Relaxed structures from a DFT study of these cases:
- HfCl4 adsorbed on a full inhibitor layer of CF3COOH (bound by CF3COOH → C2O2F3* + ½ H2; 6.1 per nm²) on bare Cu(111)
- the reaction [C2F3O2]* + HfCl4 → Cl* + [C2F3O2]HfCl3* at a full inhibitor layer of CF3COOH (bound by CF3COOH → C2O2F3* + ½ H2; 6.1 per nm²) on bare Cu(111)
- the reaction HfCl4 → HfCl3* + Cl* at a full inhibitor layer of CF3COOH (bound by CF3COOH → C2O2F3* + ½ H2; 6.1 per nm²) on bare Cu(111)
- HfCl4 adsorbed on a full inhibitor layer of CF3COOH (bound by CF3COOH → C2O2F3* + ½ H2; 6.1 per nm²), less one molecule per cell, on bare Cu(111)
- the reaction HfCl4 → HfCl3* + Cl* at a full inhibitor layer of CF3COOH (bound by CF3COOH → C2O2F3* + ½ H2; 6.1 per nm²), less one molecule per cell, on bare Cu(111)
- the reaction [C2F3O2]* + HfCl4 → Cl* + [C2F3O2]HfCl3* at a full inhibitor layer of CF3COOH (bound by CF3COOH → C2O2F3* + ½ H2; 6.1 per nm²), less one molecule per cell, on bare Cu(111)

They can include metastable forms and reference structures, such as a clean host or a free molecule. Learned potentials proposed many of the starting structures, and made any amorphous part.

A slab (C18Cu108F27O18), relaxed in r2SCAN+rVV10 with the first 54 atoms held:
171
Lattice="13.0813 0 0 -6.5407 11.3288 0 0 0 25" pbc="T T F"
Cu 2.907 0 6
Cu 7.267 0 6
Cu 11.628 0 6
Cu 0.727 1.259 6
Cu 5.087 1.259 6
Cu 9.448 1.259 6
Cu -1.454 2.518 6
Cu 2.907 2.518 6
Cu 7.267 2.518 6
Cu 0.727 3.776 6
Cu 5.087 3.776 6
Cu 9.448 3.776 6
Cu -1.454 5.035 6
Cu 2.907 5.035 6
Cu 7.267 5.035 6
Cu -3.634 6.294 6
Cu 0.727 6.294 6
Cu 5.087 6.294 6
Cu -1.454 7.553 6
Cu 2.907 7.553 6
Cu 7.267 7.553 6
Cu -3.634 8.811 6
Cu 0.727 8.811 6
Cu 5.087 8.811 6
Cu -5.814 10.07 6
Cu -1.453 10.07 6
Cu 2.907 10.07 6
Cu 1.454 0 8.056
Cu 5.814 0 8.056
Cu 10.174 0 8.056
Cu -0.727 1.259 8.056
Cu 3.634 1.259 8.056
Cu 7.994 1.259 8.056
Cu 1.454 2.518 8.056
Cu 5.814 2.518 8.056
Cu 10.174 2.518 8.056
Cu -0.727 3.776 8.056
Cu 3.634 3.776 8.056
Cu 7.994 3.776 8.056
Cu -2.907 5.035 8.056
Cu 1.454 5.035 8.056
Cu 5.814 5.035 8.056
Cu -0.727 6.294 8.056
Cu 3.634 6.294 8.056
Cu 7.994 6.294 8.056
Cu -2.907 7.553 8.056
Cu 1.454 7.553 8.056
Cu 5.814 7.553 8.056
Cu -5.087 8.811 8.056
Cu -0.727 8.811 8.056
Cu 3.634 8.811 8.056
Cu -2.907 10.07 8.056
Cu 1.454 10.07 8.056
Cu 5.814 10.07 8.056
Cu 6.536 1.242 10.121
Cu 10.902 1.247 10.116
Cu 2.144 1.266 10.125
Cu -0.009 2.498 10.126
Cu 4.343 2.48 10.099
Cu 8.702 2.502 10.129
Cu 2.181 3.764 10.132
Cu 6.527 3.751 10.066
Cu 10.863 3.753 10.107
Cu -0.002 5.007 10.121
Cu 4.343 5.041 10.093
Cu 8.709 5.019 10.064
Cu -2.17 6.258 10.088
Cu 6.526 6.301 10.098
Cu 0.011 7.537 10.094
Cu 4.315 7.535 10.096
Cu 8.715 7.55 10.085
Cu -2.183 8.817 10.099
Cu 2.158 8.807 10.146
Cu 6.54 8.789 10.131
Cu -4.383 10.034 10.11
Cu 4.361 10.033 10.098
Cu 0 10.057 10.119
Cu -2.197 11.314 10.069
Cu 2.18 11.322 10.119
Cu 6.528 11.306 10.13
Cu 2.16 6.267 10.164
Cu 5.076 3.766 12.046
Cu 7.226 5.023 12.046
Cu -3.62 6.273 12.049
Cu -3.691 11.296 12.046
Cu 5.045 1.217 12.122
Cu 9.438 1.317 12.141
Cu 11.591 2.519 12.124
Cu 0.774 3.742 12.137
Cu -1.504 5.016 12.143
Cu 5.092 6.265 12.128
Cu -1.482 7.52 12.055
Cu 5.102 8.736 12.104
Cu 2.916 10.043 12.138
Cu -1.49 10.075 12.118
Cu 0.779 11.322 12.146
Cu 5.056 11.278 12.126
Cu 0.672 1.214 12.199
Cu 2.923 2.454 12.175
Cu 7.176 2.512 12.157
Cu 9.349 3.815 12.155
Cu 2.937 5.023 12.188
Cu 0.667 6.259 12.175
Cu 7.342 7.49 12.166
Cu 2.828 7.555 12.168
Cu -3.591 8.799 12.163
Cu 0.655 8.808 12.178
Cu 7.255 10.011 12.178
O -1.506 3.734 13.826
O 5.144 7.542 13.813
O -1.556 11.299 13.83
O 4.034 10.629 13.898
O 8.795 4.187 14.04
O 7.913 7.134 14.045
O 7.203 0.008 14.145
O 9.658 1.333 14.14
O 3.267 2.557 14.116
O 7.013 2.82 14.117
O 0.71 3.716 14.136
O 3.381 4.806 14.11
O 0.33 6.399 14.119
O -3.386 8.506 14.121
O 0.243 8.643 14.123
O 0.451 0.986 14.17
O 2.942 7.686 14.186
O -5.815 10.084 14.155
C -0.452 3.72 14.549
C 10.084 0.259 14.583
C 7.909 3.527 14.635
C 4.114 7.586 14.567
C -4.264 7.775 14.636
C -0.503 11.302 14.556
C 3.34 3.678 14.665
C 0.283 7.52 14.676
C -5.847 11.207 14.707
C 10.052 0.003 16.104
C -0.735 3.703 16.063
C 4.443 7.509 16.071
C -0.781 11.265 16.073
C 3.468 3.689 16.207
C 7.893 3.658 16.176
C 0.218 7.504 16.222
C -4.191 7.554 16.166
C -5.395 11.238 16.186
F -4.053 11.248 16.166
F 5.145 6.401 16.308
F 2.89 10.176 16.341
F 5.036 1.004 16.413
F -1.458 2.616 16.357
F -1.445 4.783 16.391
F -3.536 6.402 16.377
F 5.19 8.564 16.405
F -1.483 10.169 16.363
F 4.772 3.695 16.518
F 7.256 4.791 16.494
F -1.068 7.489 16.595
F 4.769 11.237 16.557
F 7.256 2.64 16.743
F 9.127 3.714 16.662
F 2.908 4.777 16.725
F 0.811 6.421 16.712
F 7.678 7.453 16.697
F 0.796 8.581 16.738
F 0.723 0.992 16.822
F 9.436 0.97 16.76
F 2.908 2.618 16.752
F 0.378 3.685 16.778
F 3.351 7.5 16.82
F -3.535 8.532 16.777
F 0.339 11.263 16.779
F -5.799 10.163 16.852

A slab (C18Cl4Cu108F27HfO18), relaxed in r2SCAN+rVV10 with the first 54 atoms held:
176
Lattice="13.0813 0 0 -6.5407 11.3288 0 0 0 30" pbc="T T F"
Cu 2.907 0 6
Cu 7.267 0 6
Cu 11.628 0 6
Cu 0.727 1.259 6
Cu 5.087 1.259 6
Cu 9.448 1.259 6
Cu -1.454 2.518 6
Cu 2.907 2.518 6
Cu 7.267 2.518 6
Cu 0.727 3.776 6
Cu 5.087 3.776 6
Cu 9.448 3.776 6
Cu -1.454 5.035 6
Cu 2.907 5.035 6
Cu 7.267 5.035 6
Cu -3.634 6.294 6
Cu 0.727 6.294 6
Cu 5.087 6.294 6
Cu -1.454 7.553 6
Cu 2.907 7.553 6
Cu 7.267 7.553 6
Cu -3.634 8.811 6
Cu 0.727 8.811 6
Cu 5.087 8.811 6
Cu -5.814 10.07 6
Cu -1.453 10.07 6
Cu 2.907 10.07 6
Cu 1.454 0 8.056
Cu 5.814 0 8.056
Cu 10.174 0 8.056
Cu -0.727 1.259 8.056
Cu 3.634 1.259 8.056
Cu 7.994 1.259 8.056
Cu 1.454 2.518 8.056
Cu 5.814 2.518 8.056
Cu 10.174 2.518 8.056
Cu -0.727 3.776 8.056
Cu 3.634 3.776 8.056
Cu 7.994 3.776 8.056
Cu -2.907 5.035 8.056
Cu 1.454 5.035 8.056
Cu 5.814 5.035 8.056
Cu -0.727 6.294 8.056
Cu 3.634 6.294 8.056
Cu 7.994 6.294 8.056
Cu -2.907 7.553 8.056
Cu 1.454 7.553 8.056
Cu 5.814 7.553 8.056
Cu -5.087 8.811 8.056
Cu -0.727 8.811 8.056
Cu 3.634 8.811 8.056
Cu -2.907 10.07 8.056
Cu 1.454 10.07 8.056
Cu 5.814 10.07 8.056
Cu 2.169 1.234 10.042
Cu 6.563 1.233 10.134
Cu -0.025 2.5 10.063
Cu 4.365 2.514 10.075
Cu 6.541 3.744 10.104
Cu 2.144 3.78 10.11
Cu 10.864 3.754 10.134
Cu -0.023 5.019 10.106
Cu 4.33 5.016 10.08
Cu 8.704 5.013 10.116
Cu -2.177 6.272 10.077
Cu 2.19 6.288 10.147
Cu 6.534 6.288 10.087
Cu 0.019 7.544 10.102
Cu 8.69 7.536 10.075
Cu 4.334 7.561 10.108
Cu -2.17 8.803 10.078
Cu 6.519 8.784 10.14
Cu -4.369 10.037 10.074
Cu -2.169 11.297 10.066
Cu 6.502 11.289 10.089
Cu 10.894 1.232 10.15
Cu 8.712 2.492 10.152
Cu 2.173 8.808 10.192
Cu 0.008 10.046 10.165
Cu 4.342 10.069 10.176
Cu 2.16 11.307 10.168
Cu 0.76 1.225 12.009
Cu 2.889 2.461 12.047
Cu 5.03 6.298 12.029
Cu 2.903 -0.001 12.053
Cu 5.032 1.255 12.06
Cu -1.443 2.499 12.128
Cu 0.708 3.704 12.129
Cu 5.031 3.71 12.113
Cu 7.244 5.029 12.105
Cu -1.508 5.053 12.137
Cu 0.709 6.232 12.103
Cu 9.438 6.286 12.056
Cu -1.43 7.548 12.058
Cu -3.622 8.796 12.057
Cu -5.761 10.044 12.093
Cu -1.518 10.068 12.148
Cu 9.474 1.263 12.166
Cu 7.222 2.471 12.211
Cu 9.398 3.786 12.202
Cu 2.865 4.947 12.198
Cu 2.902 7.515 12.22
Cu 7.265 7.519 12.193
Cu 0.698 8.77 12.242
Cu 5.091 8.8 12.173
Cu 2.896 10.075 12.238
Cu 0.658 11.307 12.247
Cu 5.166 11.321 12.264
O -3.206 7.524 13.713
O -0.373 3.065 13.851
Cl 5.613 5.149 13.861
O 0.71 6.211 14.032
O -5.442 10.228 14.006
O 9.611 1.226 14.108
O 8.929 4.132 14.113
O -1.588 4.926 14.146
O 5.133 8.566 14.124
O -1.739 10.285 14.094
O 12.287 0.093 14.23
O 7.206 2.69 14.201
O 3.212 7.4 14.197
O 7.696 7.405 14.201
O 0.502 8.44 14.208
O 2.933 10.313 14.199
O 0.263 11.3 14.208
O 2.73 4.331 14.347
C -4.201 7.497 14.525
C -0.966 3.945 14.562
C 9.502 0.128 14.702
F 2.026 1.71 14.654
C 7.993 3.52 14.69
C 0.635 7.286 14.667
C 4.23 7.92 14.698
C -0.785 10.83 14.701
C 6.769 10.854 14.665
F 4.173 1.718 14.98
C 3.114 3.735 15.333
C 2.995 2.209 15.433
C -3.793 7.572 16.014
C -0.911 3.665 16.077
F 7.385 5.273 16.141
C 9.407 0.211 16.242
C 7.756 3.981 16.155
C 0.678 7.131 16.202
C 4.466 7.737 16.219
F -2.898 8.541 16.184
C -6.029 10.905 16.189
C -0.932 10.939 16.245
F 11.398 2.61 16.338
O 3.746 4.216 16.343
F 0.35 3.371 16.445
F -3.231 6.413 16.368
F 5.739 7.462 16.443
F -4.739 10.663 16.425
F 1.149 5.921 16.533
F 8.878 1.375 16.62
F -2.208 11.009 16.613
F 6.233 0.697 16.699
F 0.204 0.764 16.702
F 2.796 1.814 16.674
F 6.76 3.295 16.738
F 3.74 6.695 16.718
F -0.552 7.245 16.703
F 2.115 10.562 16.73
F 10.626 0.118 16.783
F -1.332 4.685 16.803
F 8.251 7.806 16.805
F 1.457 8.048 16.765
F -0.404 9.866 16.833
F 6.341 9.976 16.824
F 8.846 3.882 16.9
F 4.105 8.809 16.903
Hf 4.189 4.529 18.273
Cl 5.976 5.788 18.993
Cl 4.606 2.454 19.145
Cl 2.323 5.235 19.395

A slab (C16Cl4Cu108F24HfO16), relaxed in r2SCAN+rVV10 with the first 54 atoms held:
169
Lattice="13.0813 0 0 -6.5407 11.3288 0 0 0 30" pbc="T T F"
Cu 2.907 0 6
Cu 7.267 0 6
Cu 11.628 0 6
Cu 0.727 1.259 6
Cu 5.087 1.259 6
Cu 9.448 1.259 6
Cu -1.454 2.518 6
Cu 2.907 2.518 6
Cu 7.267 2.518 6
Cu 0.727 3.776 6
Cu 5.087 3.776 6
Cu 9.448 3.776 6
Cu -1.454 5.035 6
Cu 2.907 5.035 6
Cu 7.267 5.035 6
Cu -3.634 6.294 6
Cu 0.727 6.294 6
Cu 5.087 6.294 6
Cu -1.454 7.553 6
Cu 2.907 7.553 6
Cu 7.267 7.553 6
Cu -3.634 8.811 6
Cu 0.727 8.811 6
Cu 5.087 8.811 6
Cu -5.814 10.07 6
Cu -1.453 10.07 6
Cu 2.907 10.07 6
Cu 1.454 0 8.056
Cu 5.814 0 8.056
Cu 10.174 0 8.056
Cu -0.727 1.259 8.056
Cu 3.634 1.259 8.056
Cu 7.994 1.259 8.056
Cu 1.454 2.518 8.056
Cu 5.814 2.518 8.056
Cu 10.174 2.518 8.056
Cu -0.727 3.776 8.056
Cu 3.634 3.776 8.056
Cu 7.994 3.776 8.056
Cu -2.907 5.035 8.056
Cu 1.454 5.035 8.056
Cu 5.814 5.035 8.056
Cu -0.727 6.294 8.056
Cu 3.634 6.294 8.056
Cu 7.994 6.294 8.056
Cu -2.907 7.553 8.056
Cu 1.454 7.553 8.056
Cu 5.814 7.553 8.056
Cu -5.087 8.811 8.056
Cu -0.727 8.811 8.056
Cu 3.634 8.811 8.056
Cu -2.907 10.07 8.056
Cu 1.454 10.07 8.056
Cu 5.814 10.07 8.056
Cu 6.537 1.25 10.129
Cu 10.9 1.249 10.114
Cu 2.151 1.263 10.128
Cu -0.001 2.492 10.127
Cu 4.35 2.48 10.1
Cu 8.696 2.488 10.113
Cu 2.181 3.76 10.13
Cu 6.544 3.764 10.101
Cu 10.892 3.755 10.07
Cu -0.001 5.011 10.129
Cu 4.342 5.033 10.092
Cu 8.692 5.032 10.083
Cu -2.172 6.255 10.096
Cu 6.523 6.269 10.097
Cu 0.005 7.534 10.109
Cu 4.315 7.532 10.085
Cu 8.718 7.537 10.071
Cu -2.172 8.817 10.097
Cu 6.529 8.801 10.091
Cu -4.388 10.048 10.083
Cu 4.354 10.037 10.092
Cu -0.003 10.058 10.131
Cu -2.19 11.314 10.075
Cu 2.18 11.319 10.119
Cu 6.527 11.308 10.134
Cu 2.159 6.268 10.167
Cu 2.153 8.803 10.152
Cu 5.082 3.755 12.042
Cu 9.393 3.81 12.039
Cu -3.685 11.272 12.045
Cu 5.062 1.208 12.125
Cu 9.439 1.335 12.149
Cu 11.596 2.526 12.115
Cu 0.769 3.736 12.13
Cu -1.527 5.027 12.149
Cu 5.092 6.269 12.099
Cu 9.44 6.298 12.114
Cu -1.518 7.533 12.085
Cu 7.329 7.524 12.071
Cu 5.109 8.747 12.077
Cu -3.639 8.77 12.112
Cu 2.919 10.046 12.139
Cu 0.782 11.317 12.134
Cu 5.062 11.281 12.123
Cu 0.679 1.201 12.213
Cu 2.927 2.441 12.175
Cu 7.211 2.528 12.198
Cu 2.938 5.016 12.183
Cu 7.258 5.056 12.181
Cu 0.657 6.26 12.189
Cu 2.838 7.553 12.169
Cu 0.65 8.8 12.194
Cu -1.529 10.042 12.15
Cu 7.272 9.993 12.173
O -1.553 3.749 13.849
O 5.243 7.532 13.783
O -1.512 11.324 13.849
O 4.043 10.632 13.89
O 9.7 1.351 14.14
O 3.261 2.552 14.119
O 0.671 3.683 14.114
O 3.378 4.803 14.107
O -5.717 10.031 14.142
O 0.714 11.318 14.124
O 0.517 0.932 14.191
O 7.024 2.766 14.175
O 7.335 4.995 14.155
O 0.39 6.387 14.151
O 3.041 7.677 14.175
O 0.304 8.631 14.154
C -0.484 3.714 14.548
C 4.216 7.58 14.543
C 10.12 0.274 14.579
C -0.444 11.312 14.553
C 3.349 3.674 14.662
C 7.297 3.869 14.703
C 0.344 7.507 14.705
C -5.758 11.149 14.705
Cl -3.994 7.468 15.645
C 4.562 7.515 16.04
C 10.123 0.026 16.102
C -0.717 3.717 16.067
F 9.124 3.843 16.132
F -3.94 11.173 16.143
C -0.696 11.271 16.07
C 3.53 3.688 16.197
C 7.782 3.832 16.172
C -5.282 11.166 16.178
F 5.274 6.409 16.269
C 0.295 7.499 16.254
F 5.312 8.576 16.347
F 5.113 0.996 16.433
F -1.448 2.652 16.41
F -1.396 4.82 16.394
F -1.382 10.16 16.358
F 2.973 10.197 16.362
F 4.856 3.695 16.451
F 4.854 11.264 16.525
F -0.995 7.496 16.645
F 0.419 3.689 16.745
F 3.001 4.778 16.739
F 0.88 6.416 16.748
F 0.842 0.908 16.835
F 9.522 0.994 16.769
F 2.999 2.62 16.77
F 7.382 2.747 16.814
F 3.485 7.507 16.809
F 0.881 8.575 16.761
F -5.672 10.075 16.848
F 0.432 11.276 16.764
F 7.382 4.909 16.861
Hf -4.092 7.446 17.985
Cl -3.042 5.611 18.882
Cl 6.87 7.466 18.871
Cl -3.021 9.273 18.868

A slab (C16Cl4Cu108F24HfO16), relaxed in r2SCAN+rVV10 with the first 54 atoms held:
169
Lattice="13.0813 0 0 -6.5407 11.3288 0 0 0 30" pbc="T T F"
Cu 2.907 0 6
Cu 7.267 0 6
Cu 11.628 0 6
Cu 0.727 1.259 6
Cu 5.087 1.259 6
Cu 9.448 1.259 6
Cu -1.454 2.518 6
Cu 2.907 2.518 6
Cu 7.267 2.518 6
Cu 0.727 3.776 6
Cu 5.087 3.776 6
Cu 9.448 3.776 6
Cu -1.454 5.035 6
Cu 2.907 5.035 6
Cu 7.267 5.035 6
Cu -3.634 6.294 6
Cu 0.727 6.294 6
Cu 5.087 6.294 6
Cu -1.454 7.553 6
Cu 2.907 7.553 6
Cu 7.267 7.553 6
Cu -3.634 8.811 6
Cu 0.727 8.811 6
Cu 5.087 8.811 6
Cu -5.814 10.07 6
Cu -1.453 10.07 6
Cu 2.907 10.07 6
Cu 1.454 0 8.056
Cu 5.814 0 8.056
Cu 10.174 0 8.056
Cu -0.727 1.259 8.056
Cu 3.634 1.259 8.056
Cu 7.994 1.259 8.056
Cu 1.454 2.518 8.056
Cu 5.814 2.518 8.056
Cu 10.174 2.518 8.056
Cu -0.727 3.776 8.056
Cu 3.634 3.776 8.056
Cu 7.994 3.776 8.056
Cu -2.907 5.035 8.056
Cu 1.454 5.035 8.056
Cu 5.814 5.035 8.056
Cu -0.727 6.294 8.056
Cu 3.634 6.294 8.056
Cu 7.994 6.294 8.056
Cu -2.907 7.553 8.056
Cu 1.454 7.553 8.056
Cu 5.814 7.553 8.056
Cu -5.087 8.811 8.056
Cu -0.727 8.811 8.056
Cu 3.634 8.811 8.056
Cu -2.907 10.07 8.056
Cu 1.454 10.07 8.056
Cu 5.814 10.07 8.056
Cu 2.149 1.252 10.111
Cu 6.537 1.251 10.126
Cu 10.899 1.253 10.113
Cu -0.002 2.493 10.124
Cu 4.358 2.492 10.114
Cu 8.69 2.492 10.11
Cu 2.182 3.752 10.117
Cu 6.524 3.767 10.128
Cu 10.893 3.756 10.069
Cu 0 5.013 10.127
Cu 4.352 5.034 10.087
Cu 8.693 5.029 10.075
Cu -2.17 6.254 10.092
Cu 6.53 6.27 10.09
Cu 0.006 7.537 10.106
Cu 4.316 7.537 10.078
Cu 8.72 7.535 10.066
Cu -2.169 8.818 10.092
Cu 6.53 8.802 10.089
Cu -4.388 10.043 10.075
Cu 4.352 10.041 10.089
Cu 0 10.06 10.13
Cu -2.188 11.317 10.07
Cu 2.181 11.321 10.118
Cu 6.524 11.305 10.127
Cu 2.158 6.271 10.155
Cu 2.157 8.804 10.156
Cu 9.396 3.812 12.033
Cu -3.685 11.256 12.034
Cu 5.06 1.207 12.118
Cu 9.439 1.343 12.146
Cu 2.899 2.398 12.146
Cu 11.601 2.534 12.118
Cu 0.784 3.742 12.129
Cu 5.056 3.785 12.117
Cu -1.519 5.029 12.147
Cu 2.919 5.025 12.14
Cu -3.631 6.301 12.104
Cu 5.107 6.305 12.073
Cu -1.508 7.534 12.081
Cu 7.338 7.532 12.068
Cu -3.63 8.768 12.104
Cu 5.109 8.763 12.074
Cu -1.52 10.04 12.148
Cu 2.919 10.045 12.142
Cu 0.784 11.325 12.13
Cu 5.057 11.284 12.117
Cu 0.663 1.2 12.197
Cu 7.202 2.538 12.198
Cu 7.273 5.068 12.17
Cu 0.664 6.264 12.192
Cu 2.851 7.536 12.173
Cu 0.663 8.803 12.191
Cu 7.274 9.997 12.172
O -1.502 3.751 13.847
O 5.28 7.534 13.784
O -1.501 11.327 13.846
O 3.994 4.463 13.897
O 3.998 10.614 13.896
O 7.265 0.013 14.123
O 9.712 1.36 14.135
O 3.171 2.386 14.135
O 0.724 3.725 14.123
O 7.4 5.006 14.141
O -5.686 10.063 14.142
O 0.451 0.949 14.176
O 6.996 2.792 14.177
O 0.379 6.411 14.158
O 3.074 7.539 14.19
O 0.374 8.657 14.158
C 4.258 7.536 14.55
C 6.107 0.002 14.55
C 10.109 0.276 14.579
C 3.567 3.471 14.579
C -0.435 3.741 14.55
C 7.316 3.887 14.697
C 0.372 7.534 14.71
C -5.77 11.182 14.697
Cl -4.023 7.536 15.682
C 4.614 7.536 16.047
C 10.131 0.049 16.105
C 3.591 3.696 16.105
C -0.69 3.76 16.067
F 9.144 3.85 16.129
F -3.939 11.222 16.126
C -0.69 11.312 16.067
C 7.803 3.845 16.167
C -5.28 11.227 16.166
F 5.347 6.453 16.312
C 0.307 7.535 16.258
F 5.347 8.621 16.311
F 5.12 1.048 16.41
F -1.421 2.695 16.41
F -1.382 4.862 16.37
F 2.992 4.852 16.395
F -1.383 10.209 16.368
F 2.991 10.221 16.392
F 4.869 3.773 16.512
F 4.868 11.3 16.512
F -0.987 7.535 16.635
F 0.856 0.985 16.804
F 9.535 1.024 16.766
F 2.995 2.721 16.766
F 7.397 2.758 16.805
F 0.434 3.748 16.766
F 0.888 6.457 16.767
F 3.542 7.537 16.824
F 0.888 8.614 16.766
F 0.433 11.323 16.766
F 7.406 4.919 16.86
F -5.676 10.154 16.861
Hf -4.08 7.537 18.019
Cl -3.012 5.701 18.891
Cl 6.882 7.536 18.909
Cl -3.014 9.374 18.891

A slab (C16Cu108F24O16), relaxed in r2SCAN+rVV10 with the first 54 atoms held:
164
Lattice="13.0813 0 0 -6.5407 11.3288 0 0 0 25" pbc="T T F"
Cu 2.907 0 6
Cu 7.267 0 6
Cu 11.628 0 6
Cu 0.727 1.259 6
Cu 5.087 1.259 6
Cu 9.448 1.259 6
Cu -1.454 2.518 6
Cu 2.907 2.518 6
Cu 7.267 2.518 6
Cu 0.727 3.776 6
Cu 5.087 3.776 6
Cu 9.448 3.776 6
Cu -1.454 5.035 6
Cu 2.907 5.035 6
Cu 7.267 5.035 6
Cu -3.634 6.294 6
Cu 0.727 6.294 6
Cu 5.087 6.294 6
Cu -1.454 7.553 6
Cu 2.907 7.553 6
Cu 7.267 7.553 6
Cu -3.634 8.811 6
Cu 0.727 8.811 6
Cu 5.087 8.811 6
Cu -5.814 10.07 6
Cu -1.453 10.07 6
Cu 2.907 10.07 6
Cu 1.454 0 8.056
Cu 5.814 0 8.056
Cu 10.174 0 8.056
Cu -0.727 1.259 8.056
Cu 3.634 1.259 8.056
Cu 7.994 1.259 8.056
Cu 1.454 2.518 8.056
Cu 5.814 2.518 8.056
Cu 10.174 2.518 8.056
Cu -0.727 3.776 8.056
Cu 3.634 3.776 8.056
Cu 7.994 3.776 8.056
Cu -2.907 5.035 8.056
Cu 1.454 5.035 8.056
Cu 5.814 5.035 8.056
Cu -0.727 6.294 8.056
Cu 3.634 6.294 8.056
Cu 7.994 6.294 8.056
Cu -2.907 7.553 8.056
Cu 1.454 7.553 8.056
Cu 5.814 7.553 8.056
Cu -5.087 8.811 8.056
Cu -0.727 8.811 8.056
Cu 3.634 8.811 8.056
Cu -2.907 10.07 8.056
Cu 1.454 10.07 8.056
Cu 5.814 10.07 8.056
Cu 10.9 1.248 10.114
Cu 2.15 1.264 10.128
Cu 6.537 1.25 10.134
Cu -0.002 2.493 10.132
Cu 4.349 2.482 10.102
Cu 8.695 2.488 10.113
Cu 2.178 3.761 10.136
Cu 6.543 3.764 10.102
Cu 10.892 3.755 10.07
Cu 0.001 5.01 10.131
Cu 4.342 5.034 10.096
Cu 8.692 5.029 10.079
Cu -2.169 6.254 10.09
Cu 6.521 6.267 10.098
Cu 0.006 7.534 10.106
Cu 4.317 7.533 10.09
Cu 8.717 7.537 10.061
Cu -2.169 8.819 10.09
Cu 6.527 8.802 10.091
Cu 4.355 10.037 10.095
Cu -4.389 10.051 10.078
Cu -0.001 10.06 10.132
Cu -2.19 11.316 10.075
Cu 2.178 11.318 10.124
Cu 6.526 11.309 10.133
Cu 2.161 6.269 10.166
Cu 2.156 8.803 10.152
Cu 5.082 3.757 12.047
Cu 9.394 3.81 12.037
Cu -3.686 11.273 12.043
Cu 5.059 1.209 12.129
Cu 9.437 1.334 12.148
Cu 11.593 2.527 12.12
Cu 0.763 3.735 12.148
Cu -1.525 5.029 12.146
Cu -3.638 6.301 12.093
Cu 5.097 6.272 12.113
Cu -1.517 7.535 12.079
Cu 7.332 7.524 12.062
Cu 5.114 8.742 12.089
Cu -3.639 8.77 12.089
Cu -1.529 10.041 12.147
Cu 2.919 10.046 12.143
Cu 0.777 11.318 12.147
Cu 5.062 11.28 12.124
Cu 0.677 1.2 12.216
Cu 2.923 2.442 12.175
Cu 7.211 2.531 12.201
Cu 2.937 5.015 12.185
Cu 7.264 5.058 12.179
Cu 0.662 6.26 12.184
Cu 2.845 7.553 12.171
Cu 0.654 8.8 12.188
Cu 7.274 9.992 12.169
O 5.247 7.529 13.817
O -1.535 11.305 13.849
O -1.584 3.777 13.854
O 4.028 10.626 13.889
O 9.685 1.346 14.138
O 3.237 2.548 14.12
O 0.636 3.681 14.137
O 3.354 4.799 14.11
O 7.402 5 14.148
O 0.392 6.388 14.139
O 0.317 8.633 14.146
O -5.694 10.022 14.135
O 0.688 11.322 14.142
O 0.491 0.915 14.188
O 6.998 2.786 14.17
O 3.04 7.679 14.172
C 10.096 0.265 14.577
C -0.522 3.724 14.563
C 4.209 7.578 14.56
C -0.473 11.304 14.564
C 3.315 3.671 14.665
C 7.306 3.879 14.703
C 0.332 7.508 14.695
C -5.768 11.136 14.704
C 10.068 0.005 16.098
C -0.77 3.693 16.084
C 4.51 7.5 16.07
C -0.74 11.285 16.082
C 3.466 3.687 16.203
C 7.746 3.836 16.186
F 9.09 3.813 16.185
C 0.189 7.494 16.235
C -5.323 11.151 16.187
F -3.98 11.197 16.179
F 5.2 6.386 16.32
F 2.903 10.177 16.333
F 5.086 1.031 16.417
F -1.482 2.602 16.387
F -1.471 4.769 16.445
F 5.26 8.545 16.424
F -1.448 10.194 16.39
F 4.784 3.705 16.485
F -1.122 7.493 16.533
F 4.788 11.228 16.544
F 2.914 4.774 16.73
F 0.763 0.885 16.838
F 9.46 0.971 16.761
F 2.931 2.615 16.765
F 7.308 2.751 16.81
F 0.363 3.665 16.768
F 0.745 6.409 16.761
F 3.401 7.496 16.796
F 0.75 8.566 16.782
F -5.696 10.052 16.832
F 0.384 11.283 16.782
F 7.352 4.914 16.855
